Relaxed structures: amorphous SiO2/HfO2 with an oxide layer of 75% Sc and 25% Dy

Each slab has the added oxide between SiO2 below and HfO2 above. Learned potentials melted, quenched and relaxed it. DFT then relaxed only its middle, for up to 12 steps.

A slab (Dy2Hf24O108Sc6Si24), relaxed in r2SCAN:
164
Lattice="10.5 0 0 0 10.5 0 0 0 29" pbc="T T F"
O 8.869 8.301 5.372
O 10.175 5.834 5.493
O 0.759 0.532 5.63
O 6.502 7.397 5.619
O 6.655 10.052 5.622
O 0.396 3.266 5.675
O 6.299 2.237 5.758
O 8.28 4 5.774
O 0.887 8.255 5.934
Si 7.415 8.677 6.016
Si 10.03 7.358 6.06
Si 9.808 4.388 6.168
O 5.803 4.938 6.171
Si 6.811 3.659 6.365
Si 0.844 1.93 6.48
Si 6.358 0.833 6.603
Si 0.954 9.727 6.615
Si 6.037 6.415 6.814
O 2.39 1.992 7.043
O 4.859 0.7 7.319
O 2.43 9.941 7.283
O 7.738 0.859 7.502
O 4.779 7.23 7.456
O 9.678 7.114 7.623
O 10.159 9.803 7.637
O 10.222 1.77 7.68
O 7.6 8.695 7.659
Si 3.263 0.778 7.754
O 9.866 4.404 7.782
O 6.827 3.411 7.962
O 7.197 6.24 7.973
Si 9.21 0.554 8.149
Si 8.287 7.394 8.391
O 2.878 5.903 8.524
O 4.265 3.652 8.78
Si 3.914 7.117 8.799
Si 10.471 4.113 9.231
O 3.029 0.885 9.348
Si 5.888 3.558 9.289
O 1.57 3.802 9.279
O 2.872 8.264 9.316
Si 3.008 4.512 9.358
O 9.123 0.434 9.748
O 8.456 7.774 9.921
O 9.709 2.913 9.963
O 4.906 7.046 10.067
O 6.059 4.89 10.176
O 10.098 5.364 10.193
O 6.552 2.503 10.398
O 0.512 8.228 10.493
Si 9.827 1.506 10.739
Si 2.108 8.327 10.754
Si 2.474 0.849 10.882
O 3.493 4.92 10.881
O 0.867 1.19 11.031
Si 4.986 5.75 11.028
Si 9.511 8.116 11.106
O 2.543 9.782 11.425
Si 7.439 2.865 11.744
Si 9.441 5.262 11.675
O 3.392 1.786 11.76
O 8.091 4.367 11.758
O 2.591 7.344 11.941
O 8.778 1.821 11.979
O 9.305 6.817 12.117
O 9.185 9.339 12.07
O 5.082 5.963 12.574
O 0.002 4.602 12.706
O 6.681 2.517 13.116
Sc 3.164 5.557 13.185
Sc 3.128 8.749 13.511
O 5.096 9.427 13.496
Dy 4.473 1.533 13.566
O 3.997 3.822 14.031
O 1.005 8.619 14.021
Sc 9.446 8.849 13.957
O 2.722 0.318 14.307
Sc 8.45 1.682 14.275
Si 0.03 4.787 14.329
O 9.902 0.317 14.493
O 3.192 7.011 14.498
O 7.516 8.133 14.469
O 7.07 0.226 14.6
Si 6.306 9.24 14.563
O 1.569 5.073 14.702
O 9.799 6.159 14.876
O 9.816 3.464 14.964
O 6.61 5.291 15.442
Hf 1.165 10.251 15.37
Sc 1.373 7.088 15.534
O 5.291 2.1 15.65
Hf 5.15 4.061 15.563
Sc 7.999 6.557 15.856
O 5.74 9.294 16.078
O 8.004 2.076 16.219
O 10.168 8.611 16.165
O 2.421 8.811 16.157
Hf 6.315 0.647 16.636
Hf 9.337 3.3 17.012
O 4.114 4.66 17.206
O 1.054 0.335 17.398
O 0.848 2.983 17.405
O 8.55 5.03 17.392
O 1.271 5.932 17.451
O 4.396 0.373 17.614
O 7.994 7.541 17.656
O 8.013 10.363 17.715
Hf 2.302 4.229 17.881
Hf 9.565 9.011 18.021
Hf 2.975 9.353 17.984
O 6.315 2.09 18.413
O 4.118 7.987 18.611
O 1.199 8.484 18.593
O 9.441 2.374 18.84
Hf 0.94 1.432 19.032
O 2.82 2.593 19.049
Dy 4.64 6.084 19.06
Hf 8.269 6.127 19.118
Hf 7.919 1.085 19.294
Hf 4.563 1.382 19.28
Hf 0.906 6.685 19.334
O 9.604 7.647 19.52
O 2.625 5.302 19.629
O 9.84 10.493 19.645
O 2.757 0.106 19.678
O 9.97 5.176 19.72
O 6.51 5.317 19.697
O 6.194 0.062 19.838
O 1.054 1.192 21.365
O 4.558 1.188 21.364
O 8.062 1.192 21.369
O 1.058 6.443 21.377
O 4.56 6.438 21.374
O 8.065 6.441 21.373
O 1.061 3.916 21.573
O 4.557 3.912 21.563
O 8.063 3.914 21.568
O 1.062 9.163 21.565
O 4.563 9.161 21.559
O 8.066 9.163 21.563
Hf 2.812 10.278 21.845
Hf 6.314 10.279 21.848
Hf 2.81 5.03 21.86
Hf 6.31 5.029 21.854
Hf 9.812 5.032 21.861
Hf 9.813 10.282 21.851
Hf 1.059 2.44 22.955
Hf 4.558 2.44 22.95
Hf 8.06 2.443 22.955
Hf 1.062 7.696 22.96
Hf 4.564 7.694 22.955
Hf 8.065 7.695 22.956
O 2.808 1.147 23.316
O 6.309 1.147 23.321
O 9.81 1.15 23.326
O 2.812 6.401 23.331
O 6.315 6.399 23.326
O 9.811 6.402 23.335
O 2.812 3.589 23.388
O 6.307 3.589 23.378
O 9.809 3.591 23.387
O 2.815 8.844 23.378
O 6.313 8.841 23.376
O 9.813 8.846 23.383

A slab (Dy2Hf24O108Sc6Si24), relaxed in r2SCAN:
164
Lattice="10.5 0 0 0 10.5 0 0 0 29" pbc="T T F"
O 4.819 0.511 5.37
O 2.461 5.691 5.534
O 5.513 8.206 5.522
O 1.726 8.403 5.637
O 7.354 10.024 5.638
O 10.147 10.12 5.611
O 2.208 0.648 5.699
O 3.628 3.132 5.725
O 5.112 5.533 5.711
O 7.657 6.452 5.676
O 10.402 6.494 5.904
Si 3.611 1.467 6.047
Si 5.764 9.775 5.966
Si 3.704 4.766 6.137
Si 6.106 6.777 6.114
Si 1.202 9.896 6.117
Si 1.471 6.856 6.172
Si 8.765 9.824 6.455
Si 8.962 6.721 6.646
O 8.879 8.307 7.051
O 8.666 0.412 7.645
O 3.866 1.414 7.647
O 5.441 9.821 7.573
O 6.324 6.992 7.72
O 1.096 9.805 7.721
O 8.414 3.063 7.793
O 3.632 4.993 7.758
O 1.766 6.825 7.781
O 8.94 5.704 7.926
Si 7.987 1.631 8.442
Si 5.03 0.634 8.464
O 6.371 1.542 8.514
Si 3.048 6.274 8.602
Si 8.961 4.293 8.723
O 4.09 7.516 8.801
O 0.04 3.918 9.083
Si 5.692 7.37 9.16
Si 1.016 10.132 9.302
O 1.273 1.346 9.351
O 4.276 0.327 9.841
Si 1.049 2.869 9.783
O 6.345 8.67 9.885
O 8.468 1.512 9.976
O 8.01 4.35 9.973
O 1.796 8.884 10.034
O 5.984 6.093 10.114
O 2.407 6.2 10.108
O 10.152 10.115 10.105
O 2.014 3.478 10.816
Si 1.636 7.452 10.856
Si 9.11 0.445 11.032
Si 7.111 5.28 10.961
O 0.121 6.999 11.182
Si 6.719 9.2 11.404
Si 4.473 0.479 11.458
O 8.216 6.259 11.623
O 8.261 9.672 11.568
O 6.033 0.158 11.662
O 4.011 1.892 12.003
O 6.418 4.303 11.991
O 9.645 1.388 12.217
Si 9.72 6.116 12.23
O 3.673 9.789 12.184
O 10.26 4.574 12.29
O 2.288 7.643 12.333
O 6.298 8.086 12.45
Sc 2.969 3.338 12.61
Si 2.695 8.973 13.152
Sc 9.917 2.987 13.349
O 1.438 9.987 13.484
O 1.459 2.253 13.614
O 9.621 6.68 13.762
Sc 6.361 4.038 13.886
O 4.23 4.229 13.924
O 5.856 2.125 14.28
Si 1.692 0.83 14.408
O 8.503 3.968 14.449
Sc 6.507 7.834 14.352
O 3.325 8.483 14.56
O 5.898 9.881 14.606
O 6.627 5.86 14.745
O 3.229 0.782 14.969
Si 6.449 0.859 15.03
O 8.018 0.791 15.304
Hf 8.785 5.764 15.356
O 0.664 0.701 15.646
Sc 4.013 2.673 15.668
O 2.47 4.045 15.693
Dy 4.099 5.7 15.702
O 8.072 7.876 15.716
Dy 9.383 9.73 15.798
O 5.272 7.761 16.037
Hf 4.284 9.602 15.977
O 10.445 5.287 16.327
O 5.488 0.951 16.443
O 5.287 4.021 16.46
Hf 1.324 4.288 17.315
O 2.886 9.916 17.436
O 2.824 2.319 17.524
O 2.771 5.814 17.533
O 8.005 5.928 17.483
O 0.158 2.542 17.589
Hf 6.82 7.736 17.582
O 0.048 9.635 17.589
O 7.96 9.636 17.638
Hf 1.193 0.797 17.834
O 7.616 2.499 17.918
Sc 6.543 4.399 18.063
O 5.415 9.277 18.052
Hf 6.674 0.697 18.194
O 5.5 6.335 18.26
O 10.336 4.489 19.071
Hf 9.259 2.678 19.168
Hf 3.786 5.886 19.225
Hf 3.788 9.647 19.229
O 5.031 0.978 19.291
Hf 3.72 2.561 19.301
O 5.013 4.05 19.271
Hf 9.165 6.071 19.295
Hf 9.329 9.465 19.26
O 10.303 0.848 19.398
O 10.261 7.691 19.401
O 7.677 7.789 19.549
O 2.456 0.732 19.671
O 2.485 4.227 19.675
O 7.847 4.341 19.748
O 3.088 7.793 19.655
O 7.82 0.646 19.799
O 3.711 2.516 21.36
O 8.964 2.517 21.378
O 3.706 6.015 21.36
O 8.959 6.02 21.378
O 3.712 9.529 21.361
O 8.967 9.526 21.379
O 1.181 2.516 21.565
O 6.438 2.518 21.57
O 1.179 6.015 21.561
O 6.433 6.02 21.564
O 1.184 9.518 21.566
O 6.439 9.521 21.57
Hf 2.299 0.768 21.847
Hf 2.295 4.266 21.844
Hf 2.293 7.767 21.843
Hf 7.553 0.769 21.864
Hf 7.549 4.269 21.86
Hf 7.548 7.769 21.861
Hf 4.957 6.018 22.949
Hf 4.961 9.521 22.949
Hf 4.958 2.518 22.951
Hf 10.216 2.514 22.961
Hf 10.213 6.014 22.96
Hf 10.218 9.516 22.961
O 3.667 0.773 23.322
O 8.922 0.769 23.34
O 3.664 4.269 23.317
O 8.918 4.268 23.334
O 3.664 7.77 23.312
O 8.918 7.769 23.334
O 0.865 0.765 23.381
O 6.108 0.768 23.383
O 0.861 4.265 23.379
O 6.104 4.271 23.378
O 0.861 7.763 23.376
O 6.103 7.769 23.38

A slab (Dy2Hf24O108Sc6Si24), relaxed in r2SCAN:
164
Lattice="10.5 0 0 0 10.5 0 0 0 29" pbc="T T F"
O 3.032 5.545 5.243
O 3.666 2.724 5.319
O 1.016 7.548 5.277
O 8.821 7.913 5.544
O 10.329 9.98 5.468
O 4.324 0.111 5.704
O 6.169 8.656 5.668
O 1.853 0.997 5.851
O 6.963 6.157 5.908
Si 2.386 6.914 5.925
O 3.54 8.05 5.905
Si 10.304 8.427 5.946
O 9.912 2.078 5.964
Si 3.625 4.202 6.009
Si 3.38 1.358 6.171
Si 7.364 7.682 6.211
Si 4.714 9.126 6.249
Si 0.332 0.782 6.286
O 7.902 3.769 6.396
O 5.187 4.408 6.376
O 10.488 4.592 6.688
Si 9.413 3.357 6.831
Si 6.7 4.818 6.754
O 2.556 3.998 7.232
O 1.871 6.428 7.408
Si 1.29 4.928 7.644
O 10.494 8.426 7.576
O 3.558 1.579 7.778
O 7.48 7.823 7.811
O 0.295 0.471 7.89
O 4.841 9.188 7.85
O 9.469 2.91 8.392
O 6.757 5.049 8.365
Si 10.331 9.633 8.665
O 4.723 3.605 8.992
Si 4.215 2.068 9.182
O 0.898 4.471 9.171
O 8.799 9.451 9.189
Si 8.181 7.932 9.276
Si 4.435 9.854 9.282
O 5.232 0.789 9.496
O 2.876 10.278 9.467
Si 10.431 3.217 9.623
Si 5.799 4.662 9.588
O 9.308 6.849 9.69
O 5.081 6.006 10.138
O 0.606 9.805 10.071
O 0.761 1.959 10.207
Si 1.696 0.495 10.37
O 3.222 2.194 10.424
O 7.039 7.778 10.425
O 4.662 8.721 10.425
O 6.74 3.957 10.704
O 9.483 3.832 10.805
Si 5.533 7.408 10.866
Sc 10.001 6.145 11.388
Si 8.036 3.685 11.621
O 1.995 0.564 11.953
O 1.35 5.293 11.965
Dy 2.248 3.026 12.155
O 5.298 7.127 12.44
O 7.912 2.39 12.498
O 8.315 5.089 12.51
O 9.943 7.597 12.626
Sc 3.425 0.072 13.243
Si 1.98 5.709 13.435
O 7.171 8.444 13.545
O 3.15 4.559 13.581
O 3.57 2.02 13.773
O 2.329 7.223 13.819
Si 5.657 8.019 13.781
O 4.745 9.332 13.78
O 0.754 2.706 13.879
Si 7.886 5.031 14.136
O 6.42 4.385 14.186
Hf 8.992 8.165 14.189
O 0.688 5.347 14.434
Dy 7.827 1.724 14.568
O 8.754 10.253 14.62
O 8.956 3.84 14.708
Si 0.097 3.912 14.813
O 2.209 10.298 14.784
Hf 4.679 3.515 14.938
O 8.317 6.367 14.86
O 5.479 7.217 15.197
Hf 1.855 1.698 15.403
Sc 1.904 8.364 15.361
O 6.123 2.34 15.817
O 10.441 8.437 15.779
O 4.277 5.051 16.017
O 0.615 3.423 16.239
O 3.384 2.458 16.384
Si 4.621 6.565 16.412
Sc 9.562 10.265 16.412
O 3.261 7.496 16.596
O 0.609 0.922 16.68
O 8.651 1.672 16.724
Sc 6.988 2.606 17.726
Hf 10.217 2.511 17.927
O 5.165 6.513 17.963
O 8.954 9.511 18.111
O 8.64 3.858 18.167
O 2.149 4.428 18.186
O 4.876 9.316 18.231
O 5.279 3.645 18.347
O 1.814 9.452 18.262
Hf 3.346 2.889 18.419
Hf 3.385 8.06 18.665
Sc 10.426 8.189 18.656
O 1.531 1.943 18.802
O 1.476 7.004 18.85
O 6.848 1.106 19.06
O 9.112 6.819 19.151
O 9.622 1.57 19.533
O 3.742 1.241 19.575
Hf 5.153 5.212 19.677
Hf 5.306 10.421 19.741
Hf 1.847 0.208 19.794
Hf 8.809 5.08 19.793
Hf 1.885 5.384 19.848
Hf 8.559 10.469 19.812
O 3.655 6.572 20.042
O 3.55 4.035 20.299
O 0.097 4.319 20.258
O 6.942 4.516 20.31
O 10.497 9.473 20.289
O 3.405 9.337 20.358
O 6.947 9.349 20.396
O 1.737 0.082 21.976
O 5.244 0.083 21.971
O 8.747 0.078 21.98
O 1.733 5.329 21.977
O 5.242 5.328 21.973
O 8.739 5.328 21.976
O 1.737 2.804 22.165
O 5.24 2.807 22.166
O 8.738 2.8 22.166
O 1.741 8.057 22.168
O 5.245 8.059 22.156
O 8.747 8.053 22.168
Hf 3.488 3.925 22.458
Hf 6.991 3.925 22.46
Hf 10.486 3.923 22.458
Hf 3.494 9.176 22.454
Hf 6.998 9.176 22.455
Hf 10.494 9.177 22.465
Hf 5.241 6.593 23.55
Hf 1.739 1.34 23.557
Hf 5.241 1.341 23.555
Hf 8.74 1.34 23.561
Hf 1.738 6.59 23.557
Hf 8.74 6.588 23.558
O 3.496 0.052 23.922
O 6.992 0.053 23.924
O 10.495 0.051 23.937
O 3.489 5.304 23.922
O 6.991 5.303 23.928
O 10.488 5.299 23.928
O 3.489 2.493 23.985
O 6.989 2.494 23.989
O 10.488 2.492 23.986
O 3.495 7.743 23.979
O 6.989 7.744 23.98
O 10.491 7.741 23.993

A slab (Dy2Hf24O108Sc6Si24), relaxed in r2SCAN:
164
Lattice="10.5 0 0 0 10.5 0 0 0 29" pbc="T T F"
O 9.397 2.346 5.407
O 0.727 4.237 5.441
O 8.346 4.826 5.414
Si 9.644 3.925 5.809
O 1.41 1.772 5.877
O 10.32 10.194 5.898
O 6.551 6.678 6.021
O 3.377 3.662 6.084
Si 10.37 1.303 6.193
Si 1.814 3.294 6.287
O 2.364 9.515 6.402
Si 7.235 5.285 6.531
O 4.699 8.564 6.626
O 6.019 4.172 6.676
O 4.219 6.012 6.946
Si 0.819 9.331 6.853
Si 5.361 7.169 7.013
Si 4.443 4.417 7.068
O 0.429 7.787 7.181
O 9.6 4.135 7.396
Si 3.451 9.07 7.53
O 9.992 1.498 7.775
O 1.483 3.366 7.885
O 7.773 5.666 8.04
O 2.749 7.837 8.368
O 0.869 9.965 8.353
Si 0.24 4.218 8.514
Si 1.226 7.245 8.53
O 5.928 7.349 8.541
O 4.053 10.207 8.533
O 4.112 3.984 8.593
O 0.948 5.666 8.626
Si 10.428 0.563 9.028
Si 6.943 6.357 9.326
O 8.998 0.096 9.608
O 6.26 0.703 9.617
Si 4.866 10.385 9.921
O 0.928 1.346 10.024
O 10.24 3.826 10.024
O 6.143 5.058 9.961
O 0.744 7.834 9.977
Si 4.661 4.438 10.061
Si 7.727 0.876 10.309
O 7.996 2.47 10.302
O 7.556 7.301 10.469
O 3.627 0.714 10.616
O 3.672 5.606 10.569
O 5.315 9.189 10.885
Si 2.073 0.776 11.004
Si 9.088 3.342 11.095
O 4.583 3.227 11.182
Si 1.328 8.299 11.407
O 1.451 9.914 11.581
O 8.384 4.7 11.674
O 2.825 7.794 11.701
O 7.773 0.236 11.788
Sc 6.937 8.757 11.816
Si 3.353 6.293 11.995
O 2.278 1.995 12.093
Si 3.892 2.437 12.426
O 9.704 2.487 12.351
O 0.327 7.718 12.521
O 2.208 5.466 12.727
O 4.816 6.523 12.784
O 4.678 1.123 12.935
O 8.32 7.169 12.968
Dy 1.125 3.674 13.066
Si 8.358 5.508 13.066
O 3.497 3.404 13.64
Si 9.642 8.008 13.56
O 9.516 9.63 13.659
O 6.609 9.84 13.735
O 9.731 5.052 13.825
O 6.887 5.174 13.836
Hf 8.544 0.962 13.913
Si 5.637 0.551 14.12
Si 5.589 6.229 14.168
O 6.73 1.771 14.329
O 8.905 2.808 15.049
O 6.091 7.416 15.12
O 9.832 7.536 15.062
O 1.21 3.006 15.176
O 4.55 5.645 15.278
O 1.428 0.27 15.434
O 4.732 0.298 15.463
Sc 7.029 3.525 15.516
Sc 3.302 4.065 15.522
O 8.865 0.346 15.847
Hf 10.136 4.43 15.774
Sc 10.34 9.328 15.848
O 5.095 3.218 15.899
O 1.589 5.38 15.854
Sc 3.022 9.648 15.9
O 1.648 8.262 16.214
O 8.229 5.1 16.291
Hf 1.395 1.66 16.854
Hf 5.229 6.816 16.941
O 2.95 2.955 17.343
O 3.94 8.341 17.284
Dy 4.873 1.671 17.37
O 10.305 2.99 17.406
Hf 1.653 6.621 17.373
O 7.06 2.547 17.467
O 10.311 5.65 17.54
O 6.893 7.993 17.516
O 9.835 8.17 17.529
O 2.932 0.3 17.635
Sc 8.8 1.437 17.593
O 3.542 5.697 17.745
Hf 8.409 6.565 17.747
O 0.182 0.352 17.89
O 6.346 5.501 18.018
O 5.276 0.007 18.876
O 8.334 10.448 18.863
Hf 6.967 3.887 19.046
Hf 3.556 9.313 19.02
Hf 3.105 4.116 19.063
Hf 10.351 4.179 19.124
Hf 6.787 9.187 19.112
Hf 10.131 9.314 19.076
O 1.535 5.394 19.247
O 8.558 5.237 19.272
O 1.615 8.427 19.322
O 5.013 3.114 19.38
O 8.675 2.733 19.541
O 1.539 2.837 19.559
O 5.049 8.009 19.612
O 8.527 7.961 19.623
O 3.319 3.975 21.189
O 6.819 3.977 21.19
O 10.313 3.979 21.191
O 3.318 9.227 21.201
O 6.82 9.229 21.202
O 10.312 9.23 21.203
O 3.32 1.448 21.386
O 6.822 1.449 21.39
O 10.32 1.451 21.39
O 3.321 6.702 21.393
O 6.823 6.702 21.394
O 10.321 6.704 21.397
Hf 1.571 2.564 21.672
Hf 5.072 2.563 21.672
Hf 8.57 2.567 21.675
Hf 1.571 7.816 21.686
Hf 5.073 7.815 21.686
Hf 8.571 7.82 21.689
Hf 3.321 5.226 22.775
Hf 6.822 5.226 22.777
Hf 10.321 5.228 22.778
Hf 3.321 10.482 22.781
Hf 6.821 10.481 22.784
Hf 10.32 10.483 22.785
O 1.57 3.934 23.143
O 5.071 3.933 23.144
O 8.569 3.934 23.15
O 1.572 1.129 23.203
O 5.07 1.129 23.204
O 8.571 1.131 23.206
O 1.574 6.374 23.209
O 5.071 6.373 23.208
O 8.572 6.375 23.21
O 1.568 9.187 23.156
O 5.07 9.186 23.158
O 8.568 9.188 23.164

A slab (Dy2Hf24O108Sc6Si24), relaxed in r2SCAN:
164
Lattice="10.5 0 0 0 10.5 0 0 0 29" pbc="T T F"
O 9.19 0.723 5.319
O 6.332 1.3 5.299
O 3.861 0.31 5.462
O 1.359 10.039 5.545
O 3.289 8.157 5.726
O 3.444 5.372 5.878
Si 7.74 1.018 6.073
Si 2.856 9.693 6.108
Si 10.483 0.13 6.191
Si 4.929 1.329 6.153
O 4.402 2.863 6.233
Si 3.821 6.833 6.505
O 5.456 6.79 6.522
Si 3.469 4.04 6.828
O 7.414 4.981 6.792
O 1.947 3.514 6.878
O 8.003 7.577 6.888
O 7.447 10.14 6.855
O 9.841 3.925 7.026
O 0.426 1.409 7.061
O 7.867 2.301 7.06
O 9.927 9.384 7.064
Si 6.879 6.454 7.217
Si 0.567 2.962 7.452
Si 8.284 3.799 7.488
Si 8.409 9.022 7.493
O 5.157 0.792 7.686
O 3.045 9.826 7.738
O 3.082 6.84 7.983
O 3.98 4.497 8.333
O 5.314 8.679 8.506
Si 4.472 10.071 8.512
O 6.716 6.516 8.836
O 0.556 2.949 9.07
O 8.104 3.951 9.079
O 8.279 9.181 9.085
Si 3.439 5.816 9.19
Si 5.744 7.532 9.563
O 4.613 6.509 10.1
O 4.246 10.383 10.093
O 2.214 5.678 10.215
Si 8.236 8.783 10.591
Si 0.484 2.749 10.652
Si 8.386 3.89 10.716
O 9.256 5.258 10.754
O 6.726 8.087 10.777
O 9.448 7.813 10.871
O 9.41 2.629 10.996
O 1.33 1.449 11.069
O 8.338 10.049 11.537
O 1.134 3.883 11.619
Si 1.632 5.41 11.721
Si 4.128 9.888 11.661
Si 9.389 6.48 11.777
O 4.429 8.341 11.898
O 7.393 3.917 11.979
O 2.636 10.119 12.238
O 0.421 6.339 12.276
O 5.225 0.263 12.534
Si 1.534 0.761 12.517
Sc 5.911 7.271 12.582
O 8.112 6.563 12.776
O 0.037 0.209 12.888
O 2.738 5.676 12.876
Si 9.033 10.15 13.005
O 7.797 0.523 13.7
O 1.956 1.572 13.832
O 6.472 8.777 13.784
O 9.254 8.8 13.823
Si 6.239 10.398 13.751
O 5.965 5.831 13.946
Sc 7.652 4.453 14.026
Si 2.263 5.945 14.441
O 1.353 7.254 14.82
O 1.212 4.774 14.903
Sc 7.949 7.524 14.925
O 8.628 2.97 15.049
O 5.786 0.601 15.128
O 8.76 5.737 15.145
Dy 0.489 2.54 15.204
O 3.665 5.981 15.263
Sc 0.342 9.302 15.315
O 9.843 0.558 15.537
Si 5.272 5.868 15.457
Dy 3.616 0.875 15.843
Sc 7.985 1.198 15.823
O 5.807 4.417 15.983
Sc 0.063 6.154 16.034
O 2.201 9.699 15.97
O 5.961 7.229 16.07
O 9.453 8.073 16.193
O 2.338 2.574 16.259
O 7.547 10.01 17.482
O 7.588 2.168 17.646
O 0.391 4.667 17.561
O 0.895 7.233 17.641
O 4.2 9.971 17.576
O 4.35 2.058 17.691
O 0.277 2.148 17.782
O 3.921 4.618 17.86
O 7.604 4.669 17.899
O 3.975 7.466 17.856
Hf 2.353 8.818 17.902
O 0.431 9.773 17.851
Hf 2.249 3.476 18.034
Hf 5.759 3.657 17.965
O 7.552 7.489 18.009
Hf 5.754 8.551 17.983
Hf 9.146 8.809 18.136
Hf 9.239 3.545 18.259
Hf 0.509 0.799 19.272
Hf 4.168 0.827 19.28
Hf 7.467 0.878 19.282
Hf 3.934 6.102 19.343
Hf 0.59 6.176 19.343
O 2.365 10.28 19.337
Hf 7.53 6.067 19.383
O 5.738 5.015 19.497
O 5.847 10.155 19.464
O 2.305 2.249 19.645
O 2.169 4.976 19.553
O 9.361 5.015 19.643
O 9.181 10.303 19.557
O 5.85 2.275 19.735
O 5.723 7.506 19.75
O 9.406 7.558 19.746
O 9.203 2.294 19.81
O 2.256 7.554 19.791
O 0.539 1.136 21.429
O 4.035 1.137 21.431
O 7.537 1.136 21.43
O 0.539 6.387 21.434
O 4.036 6.386 21.434
O 7.534 6.388 21.434
O 0.536 3.658 21.622
O 4.037 3.659 21.627
O 7.537 3.659 21.625
O 0.536 8.908 21.625
O 4.039 8.911 21.623
O 7.535 8.908 21.628
Hf 2.286 2.541 21.915
Hf 5.786 2.541 21.915
Hf 9.286 2.54 21.915
Hf 2.287 7.791 21.918
Hf 5.785 7.79 21.921
Hf 9.286 7.79 21.919
Hf 0.537 5.124 23.013
Hf 4.036 5.125 23.016
Hf 7.537 5.125 23.014
Hf 0.537 10.375 23.011
Hf 4.038 10.375 23.012
Hf 7.537 10.374 23.013
O 2.285 1.165 23.387
O 5.787 1.159 23.382
O 9.286 1.16 23.383
O 2.284 3.973 23.441
O 5.787 3.969 23.444
O 9.287 3.971 23.442
O 2.286 6.415 23.39
O 5.783 6.41 23.39
O 9.287 6.411 23.388
O 2.288 9.225 23.44
O 5.786 9.219 23.449
O 9.287 9.221 23.445

A slab (Dy2Hf24O108Sc6Si24), relaxed in r2SCAN:
164
Lattice="10.5 0 0 0 10.5 0 0 0 29" pbc="T T F"
O 3.067 4.83 5.335
O 4.667 7.1 5.403
O 5.625 4.54 5.455
O 2.52 8.545 5.53
O 5.421 1.825 5.716
O 1.335 2.779 5.745
Si 4.436 5.567 5.849
O 4.965 9.688 5.848
O 0.708 10.421 5.788
O 0.04 7.7 5.865
O 9.241 5.176 5.976
Si 4.02 8.399 6.139
O 3.071 0.876 6.236
O 7.597 3.036 6.214
Si 1.106 8.886 6.248
Si 5.995 3.208 6.32
Si 1.522 1.25 6.351
Si 2.011 4.146 6.377
Si 4.64 0.647 6.482
Si 10.241 6.297 6.643
O 1.077 5.396 6.831
Si 8.636 4.002 6.945
O 4.352 5.691 7.47
O 9.753 3.099 7.686
O 2.792 3.655 7.73
O 5.402 3.393 7.844
O 3.855 8.33 7.769
O 1.115 1.322 7.896
O 1.316 8.785 7.874
O 5.012 0.699 8.066
O 7.817 4.798 8.101
O 9.558 6.74 8.062
Si 4.153 4.334 8.329
Si 10.461 2.067 8.704
Si 2.661 8.774 8.792
Si 8.626 5.834 9.031
O 9.232 1.377 9.515
Si 4.831 10.484 9.483
O 7.579 6.987 9.566
O 3.255 10.034 9.591
O 5.906 9.268 9.682
O 0.876 2.805 9.813
O 4.123 4.596 9.89
O 2.27 7.67 9.921
O 9.469 5.141 10.237
Si 6.413 7.832 10.285
O 5.123 6.927 10.459
O 4.916 1.141 10.614
Si 8.852 1.447 11.105
Si 4.682 5.547 11.204
O 8.042 0.101 11.384
Si 1.057 2.594 11.388
O 6.024 4.507 11.366
Si 2.148 7.114 11.423
O 7.789 2.586 11.611
Si 10.222 5.223 11.682
O 3.086 5.844 11.674
O 2.56 2.116 11.763
O 0.608 6.628 11.772
O 6.994 8.167 11.796
Si 4.053 1.494 11.939
O 10.306 1.619 11.858
O 0.767 4.044 12.022
Si 6.538 3.335 12.323
Si 8.012 9.353 12.383
O 2.4 8.344 12.457
O 9.494 8.859 12.624
O 5.062 2.545 12.722
O 3.853 0.128 12.764
O 9.207 5.355 12.9
O 5.157 6.049 12.915
Si 3.136 9.359 13.474
Sc 9.806 7.234 13.668
O 7.169 9.588 13.74
O 6.885 3.822 13.846
Hf 6.145 7.485 14.001
O 4.383 8.617 14.233
O 7.987 6.852 14.325
Dy 4.711 4.519 14.459
O 2.172 9.879 14.647
O 2.634 4.317 14.719
Sc 8.175 4.938 14.961
O 0.008 6.195 15.22
O 9.633 0.842 15.455
O 9.694 3.645 15.526
O 5.833 6.044 15.469
Sc 7.951 10.136 15.553
Hf 1.012 4.562 15.691
O 9.479 8.706 15.662
O 6.138 0.788 15.832
Sc 0.57 9.907 15.813
Sc 4.871 9.752 15.911
O 6.494 8.52 15.992
Hf 9.549 2.203 16.978
O 7.668 3.164 17.086
O 1.13 3.093 17.163
O 7.892 5.904 17.225
Dy 9.854 7.118 17.24
O 1.183 8.474 17.3
O 4.387 2.97 17.371
O 1.172 5.684 17.426
Hf 5.99 6.971 17.43
O 4.289 8.325 17.354
O 4.188 0.417 17.488
O 0.97 0.606 17.457
O 8.059 0.626 17.511
O 4.298 5.787 17.536
Hf 6.159 1.839 17.64
Hf 2.674 1.861 17.902
Sc 2.688 7.15 17.978
O 9.635 3.35 18.781
O 6.369 8.627 18.769
O 9.539 8.653 18.78
Hf 7.913 4.554 18.859
Hf 4.429 4.438 19.002
Hf 4.437 9.614 19.045
Hf 0.877 9.733 19.014
O 6.214 3.373 19.14
Hf 0.872 4.469 19.056
Hf 8.02 9.886 19.095
O 2.641 3.308 19.269
O 6.192 5.905 19.333
O 6.114 0.635 19.387
O 9.716 5.809 19.401
O 2.685 8.607 19.379
O 2.649 0.622 19.493
O 2.643 5.82 19.534
O 9.744 0.546 19.558
O 0.932 4.703 21.124
O 4.43 4.701 21.125
O 7.929 4.702 21.123
O 0.931 9.953 21.122
O 4.43 9.951 21.123
O 7.931 9.952 21.12
O 0.933 1.98 21.317
O 4.432 1.979 21.317
O 7.931 1.979 21.316
O 0.932 7.23 21.317
O 4.431 7.228 21.32
O 7.932 7.229 21.316
Hf 2.681 0.866 21.607
Hf 6.181 0.866 21.606
Hf 9.682 0.867 21.605
Hf 2.681 6.115 21.609
Hf 6.181 6.115 21.608
Hf 9.682 6.116 21.608
Hf 0.932 3.451 22.706
Hf 4.432 3.451 22.708
Hf 7.932 3.451 22.707
Hf 0.932 8.703 22.707
Hf 4.433 8.701 22.707
Hf 7.932 8.702 22.704
O 2.683 2.304 23.131
O 6.182 2.306 23.131
O 9.681 2.304 23.13
O 2.679 4.746 23.083
O 6.181 4.747 23.083
O 9.681 4.745 23.08
O 2.681 7.555 23.133
O 6.183 7.557 23.13
O 9.682 7.555 23.132
O 2.679 9.997 23.081
O 6.182 9.997 23.08
O 9.68 9.996 23.078
